Relaxed surfaces of AcHf4N6 (Cmcm)

Miller indices refer to the conventional cell with roughly a = 3.3 Å, b = 10.7 Å, c = 16.7 Å. A slab's termination, or an adsorbate's site, needn't be the most stable one. Unless it was free, the lattice is the bulk crystal's, which may come from another functional.

A (130) slab (10 Ac, 40 Hf and 60 N atoms), relaxed in r2SCAN:
110
Lattice="7.2388 0 0 0 16.7153 0 0 0 28.0409" pbc="T T F"
Ac 1.199 4.179 7.781
N 3.659 4.179 8.001
N 6.335 2.471 8.316
N 6.335 5.887 8.316
Hf 4.221 2.271 8.594
Hf 4.221 6.087 8.594
N 2.131 1.353 8.874
N 2.131 7.004 8.874
Hf 7.11 0.788 9.157
Hf 7.11 7.57 9.157
N 5.033 8.391 9.333
N 5.033 16.682 9.333
Hf 2.864 8.94 9.643
Hf 2.864 16.133 9.643
N 0.662 9.603 9.749
N 0.662 15.47 9.749
Hf 5.777 10.487 10.035
Hf 5.777 14.586 10.035
Ac 1.794 12.536 10.06
N 6.436 12.536 10.142
N 3.671 10.802 10.17
N 3.671 14.271 10.17
N 1.504 4.179 10.284
Ac 6.251 4.179 10.307
N 4.176 2.548 10.648
N 4.176 5.81 10.648
Hf 1.997 2.283 10.893
Hf 1.997 6.075 10.893
N 7.155 1.422 11.185
N 7.155 6.935 11.185
Hf 4.98 0.8 11.435
Hf 4.98 7.557 11.435
N 2.832 0.036 11.638
N 2.832 8.321 11.638
Hf 0.72 9.14 11.901
Hf 0.72 15.932 11.901
N 5.785 9.762 12.025
N 5.785 15.311 12.025
Hf 3.632 10.631 12.342
Hf 3.632 14.442 12.342
N 1.532 10.906 12.515
N 1.532 14.167 12.515
Ac 4.05 4.179 12.777
N 4.217 12.536 12.76
Ac 6.802 12.536 12.799
N 6.6 4.179 12.869
N 2.01 2.537 13.085
N 2.01 5.821 13.085
Hf 7.081 2.227 13.275
Hf 7.081 6.13 13.275
N 4.988 1.373 13.621
N 4.988 6.985 13.621
Hf 2.813 0.774 13.747
Hf 2.813 7.584 13.747
N 0.675 0 14.02
N 0.675 8.358 14.02
Hf 5.776 9.131 14.293
Hf 5.776 15.942 14.293
N 3.602 9.73 14.42
N 3.602 15.343 14.42
Hf 1.508 10.585 14.766
Hf 1.508 14.488 14.766
N 6.58 10.894 14.955
N 6.58 14.179 14.955
Ac 1.788 4.179 15.242
N 1.99 12.536 15.172
N 4.373 4.179 15.281
Ac 4.54 12.536 15.264
N 7.058 2.549 15.526
N 7.058 5.809 15.526
Hf 4.958 2.273 15.699
Hf 4.958 6.084 15.699
N 2.805 1.404 16.016
N 2.805 6.953 16.016
Hf 0.631 0.783 16.14
Hf 0.631 7.575 16.14
N 5.758 8.394 16.403
N 5.758 16.679 16.403
Hf 3.61 9.158 16.606
Hf 3.61 15.915 16.606
N 1.435 9.78 16.856
N 1.435 15.293 16.856
Hf 6.592 10.64 17.148
Hf 6.592 14.433 17.148
N 4.414 10.905 17.393
N 4.414 14.168 17.393
Ac 2.339 12.536 17.734
N 7.086 12.536 17.757
N 4.919 2.444 17.871
N 2.154 4.179 17.899
N 4.919 5.914 17.871
Hf 2.813 2.13 18.006
Ac 6.795 4.179 17.981
Hf 2.813 6.228 18.006
N 0.689 1.245 18.292
N 0.689 7.112 18.292
Hf 5.726 0.583 18.398
Hf 5.726 7.775 18.398
N 3.556 0.033 18.708
N 3.556 8.325 18.708
Hf 1.48 9.146 18.884
Hf 1.48 15.927 18.884
N 6.458 9.711 19.167
N 6.458 15.362 19.167
Hf 4.368 10.628 19.447
Hf 4.368 14.444 19.447
N 2.254 10.828 19.725
N 2.254 14.245 19.725
N 4.931 12.536 20.04
Ac 0.152 12.536 20.26
